Relaxed structures: Fm-3m Fe3Si(111) on R-3m NaYS2(0001)

2 cells of Fe3Si(111) on 2 of NaYS2(0001), with [10-1] along [11-20]; the film is strained by −0.2% and −0.2% in the plane and +0.2% along its normal. The learned potential PET-MAD placed the film on the substrate, for up to three pairs of terminations. DFT then relaxed up to 6 Å on each side of the interface, with the rest of the substrate held and the rest of the film rigid, and the same atoms of each slab alone.

The interface (24 Fe, 6 Na, 12 S, 8 Si and 6 Y atoms), relaxed in r2SCAN+rVV10:
56
Lattice="-1.9793 3.4283 0 -5.9381 -3.4283 0 0 0 46.08" pbc="T T F"
Na -3.988 -0.017 6.963
S -1.995 -1.152 8.312
S -5.93 -1.136 8.373
Y -1.961 1.151 9.825
Y -3.981 -2.298 9.891
S -3.938 0.014 11.366
S -0.023 -0.012 11.368
Na -5.938 -1.143 13.144
Na -1.979 -1.143 13.144
S -3.959 -2.286 14.906
S -1.979 1.143 14.906
Y -3.959 0 16.421
Y 0 0 16.421
S -5.938 -1.143 17.937
S -1.979 -1.143 17.937
Na -3.959 -2.286 19.699
Na -1.979 1.143 19.699
S -1.985 3.424 21.44
S -3.954 0.002 21.479
Y -5.958 -1.155 22.96
Y -3.936 2.298 22.973
S -5.985 1.114 24.476
S -1.943 1.163 24.497
Na -3.945 0.007 25.714
Fe -1.753 1.269 26.936
Fe -6.197 0.992 26.956
Fe -4.018 2.248 27.852
Fe -5.89 -1.116 28.008
Fe -2.022 3.402 28.469
Fe -3.931 0.013 28.569
Si -5.938 1.14 29.432
Si -1.984 1.138 29.435
Fe -3.953 2.286 30.236
Fe -5.937 -1.145 30.31
Fe -3.952 0.001 31.071
Fe -1.986 3.422 31.051
Fe -5.939 1.14 31.857
Fe -1.982 1.138 31.863
Si -5.934 -1.143 32.676
Si -3.954 2.285 32.676
Fe -7.913 0 33.487
Fe -3.954 0 33.487
Fe -5.934 1.143 34.298
Fe -1.975 1.143 34.298
Fe -5.934 -1.143 35.109
Fe -3.954 2.285 35.109
Si -7.913 0 35.92
Si -3.954 0 35.92
Fe -5.934 1.143 36.731
Fe -1.975 1.143 36.731
Fe -5.934 -1.143 37.542
Fe -3.954 2.285 37.542
Fe -7.913 0 38.354
Fe -3.954 0 38.354
Si -5.934 1.143 39.165
Si -1.975 1.143 39.165

The strained slab of Fm-3m Fe3Si(111) alone (24 Fe and 8 Si atoms), relaxed in r2SCAN+rVV10:
32
Lattice="-1.9793 3.4283 0 -5.9381 -3.4283 0 0 0 25.6" pbc="T T F"
Fe -3.957 -2.284 6.716
Fe -1.982 1.142 6.704
Fe -5.955 -1.152 7.609
Fe -1.988 -1.147 7.61
Fe -3.974 -0.008 8.179
Fe -0.01 -0.005 8.184
Si -3.966 -2.289 9.208
Si -1.988 1.139 9.202
Fe -5.944 -1.145 9.962
Fe -1.984 -1.144 9.961
Fe -3.969 -0.005 10.766
Fe -0.01 -0.005 10.768
Fe -3.972 -2.292 11.593
Fe -1.993 1.136 11.591
Si -5.946 -1.146 12.394
Si -1.988 -1.146 12.394
Fe -3.967 -0.003 13.206
Fe -0.008 -0.003 13.206
Fe -3.967 -2.289 14.017
Fe -1.988 1.139 14.017
Fe -5.946 -1.146 14.828
Fe -1.988 -1.146 14.828
Si -3.967 -0.003 15.639
Si -0.008 -0.003 15.639
Fe -3.967 -2.289 16.45
Fe -1.988 1.139 16.45
Fe -5.946 -1.146 17.261
Fe -1.988 -1.146 17.261
Fe -3.967 -0.003 18.072
Fe -0.008 -0.003 18.072
Si -3.967 -2.289 18.883
Si -1.988 1.139 18.883

The interface (24 Fe, 6 Na, 12 S, 8 Si and 6 Y atoms), relaxed in r2SCAN+rVV10:
56
Lattice="-1.9793 3.4283 0 -5.9381 -3.4283 0 0 0 46.08" pbc="T T F"
Na -3.988 -0.017 6.921
S -1.995 -1.152 8.271
S -5.93 -1.136 8.332
Y -3.981 -2.298 9.849
Y -1.961 1.151 9.783
S -3.938 0.014 11.325
S -0.023 -0.012 11.326
Na -5.938 -1.143 13.102
Na -1.979 -1.143 13.102
S -3.959 -2.286 14.864
S -1.979 1.143 14.864
Y -3.959 0 16.38
Y 0 0 16.38
S -5.938 -1.143 17.895
S -1.979 -1.143 17.895
Na -3.959 -2.286 19.657
Na -1.979 1.143 19.657
S -0.008 -0.003 21.422
S -3.959 0.002 21.46
Y -5.963 -1.154 22.943
Y -1.959 -1.129 22.961
S -4.01 -2.312 24.459
S -1.946 1.165 24.481
Na -3.952 0.007 25.68
Fe -4.187 -2.414 26.925
Fe -1.795 1.252 26.898
Fe -2.024 -1.164 27.703
Fe -5.899 -1.117 27.912
Si -0.032 -0.015 28.513
Si -3.936 0.018 28.66
Fe -3.966 -2.285 29.3
Fe -1.961 1.157 29.273
Fe -1.969 -1.132 30.197
Fe -5.926 -1.131 30.26
Fe -5.93 -3.419 30.984
Fe -3.94 0.015 31.028
Si -3.945 -2.273 31.776
Si -1.957 1.16 31.768
Fe -5.915 -1.125 32.628
Fe -1.956 -1.125 32.628
Fe -5.915 -3.41 33.439
Fe -3.936 0.018 33.439
Fe -3.936 -2.268 34.25
Fe -1.956 1.161 34.25
Si -5.915 -1.125 35.061
Si -1.956 -1.125 35.061
Fe -5.915 -3.41 35.872
Fe -3.936 0.018 35.872
Fe -3.936 -2.268 36.683
Fe -1.956 1.161 36.683
Fe -5.915 -1.125 37.494
Fe -1.956 -1.125 37.494
Si -5.915 -3.41 38.306
Si -3.936 0.018 38.306
Fe -3.936 -2.268 39.117
Fe -1.956 1.161 39.117

The strained slab of Fm-3m Fe3Si(111) alone (24 Fe and 8 Si atoms), relaxed in r2SCAN+rVV10:
32
Lattice="-1.9793 3.4283 0 -5.9381 -3.4283 0 0 0 25.6" pbc="T T F"
Fe -3.974 -2.289 6.817
Fe -1.994 1.14 6.817
Fe -5.95 -1.144 7.604
Fe -1.992 -1.144 7.604
Si -3.973 -0.002 8.306
Si -0.014 -0.002 8.306
Fe -3.971 -2.287 9.126
Fe -1.991 1.142 9.126
Fe -5.947 -1.142 9.993
Fe -1.989 -1.142 9.993
Fe -3.97 0 10.767
Fe -0.011 0 10.767
Si -3.966 -2.284 11.565
Si -1.987 1.144 11.565
Fe -5.945 -1.141 12.394
Fe -1.986 -1.141 12.394
Fe -3.966 0.002 13.206
Fe -0.007 0.002 13.206
Fe -3.966 -2.284 14.017
Fe -1.986 1.145 14.017
Si -5.945 -1.141 14.828
Si -1.986 -1.141 14.828
Fe -3.966 0.002 15.639
Fe -0.007 0.002 15.639
Fe -3.966 -2.284 16.45
Fe -1.986 1.145 16.45
Fe -5.945 -1.141 17.261
Fe -1.986 -1.141 17.261
Si -3.966 0.002 18.072
Si -0.007 0.002 18.072
Fe -3.966 -2.284 18.883
Fe -1.986 1.145 18.883

The interface (24 Fe, 6 Na, 12 S, 8 Si and 6 Y atoms), relaxed in r2SCAN+rVV10:
56
Lattice="-1.9793 3.4283 0 -5.9381 -3.4283 0 0 0 48" pbc="T T F"
Na -3.988 -0.017 7.425
S -1.995 -1.152 8.774
S -5.93 -1.136 8.835
Y -1.961 1.151 10.286
Y -3.981 -2.298 10.353
S -3.938 0.014 11.828
S -0.023 -0.012 11.83
Na -5.938 -1.143 13.605
Na -1.979 -1.143 13.605
S -3.959 -2.286 15.368
S -1.979 1.143 15.368
Y -3.959 0 16.883
Y 0 0 16.883
S -5.938 -1.143 18.398
S -1.979 -1.143 18.398
Na -3.959 -2.286 20.161
Na -1.979 1.143 20.161
S -7.905 0.005 21.953
S -3.968 -0.008 21.959
Y -5.956 -1.156 23.493
Y -3.938 2.295 23.463
S -5.936 1.141 24.994
S -1.978 1.141 24.986
Na -3.947 0.003 26.429
Si -1.946 1.159 28.537
Si -5.94 1.138 28.578
Fe -5.924 -1.138 29.078
Fe -3.943 2.291 29.052
Fe -7.91 0.001 29.91
Fe -3.941 0.007 29.927
Fe -5.933 1.143 30.88
Fe -1.971 1.144 30.861
Si -5.929 -1.141 31.61
Si -3.94 2.293 31.596
Fe -7.902 0.006 32.398
Fe -3.94 0.008 32.398
Fe -5.92 1.15 33.266
Fe -1.959 1.152 33.26
Fe -5.915 -1.133 34.045
Fe -3.936 2.296 34.045
Si -7.894 0.01 34.856
Si -3.936 0.01 34.856
Fe -5.915 1.153 35.668
Fe -1.956 1.153 35.668
Fe -5.915 -1.133 36.479
Fe -3.936 2.296 36.479
Fe -7.894 0.01 37.29
Fe -3.936 0.01 37.29
Si -5.915 1.153 38.101
Si -1.956 1.153 38.101
Fe -5.915 -1.133 38.912
Fe -3.936 2.296 38.912
Fe -7.894 0.01 39.723
Fe -3.936 0.01 39.723
Fe -5.915 1.153 40.534
Fe -1.956 1.153 40.534

The strained slab of Fm-3m Fe3Si(111) alone (24 Fe and 8 Si atoms), relaxed in r2SCAN+rVV10:
32
Lattice="-1.9793 3.4283 0 -5.9381 -3.4283 0 0 0 25.6" pbc="T T F"
Si -5.922 1.151 6.921
Si -1.963 1.151 6.921
Fe -5.923 -1.135 7.403
Fe -3.943 2.294 7.403
Fe -7.903 0.007 8.281
Fe -3.944 0.007 8.281
Fe -5.932 1.145 9.226
Fe -1.974 1.145 9.226
Si -5.927 -1.137 9.942
Si -3.947 2.291 9.942
Fe -7.903 0.007 10.752
Fe -3.944 0.007 10.752
Fe -5.926 1.149 11.614
Fe -1.967 1.149 11.614
Fe -5.925 -1.136 12.394
Fe -3.945 2.292 12.394
Si -7.904 0.007 13.206
Si -3.945 0.007 13.206
Fe -5.925 1.15 14.017
Fe -1.966 1.15 14.017
Fe -5.925 -1.136 14.828
Fe -3.945 2.292 14.828
Fe -7.904 0.007 15.639
Fe -3.945 0.007 15.639
Si -5.925 1.15 16.45
Si -1.966 1.15 16.45
Fe -5.925 -1.136 17.261
Fe -3.945 2.292 17.261
Fe -7.904 0.007 18.072
Fe -3.945 0.007 18.072
Fe -5.925 1.15 18.883
Fe -1.966 1.15 18.883
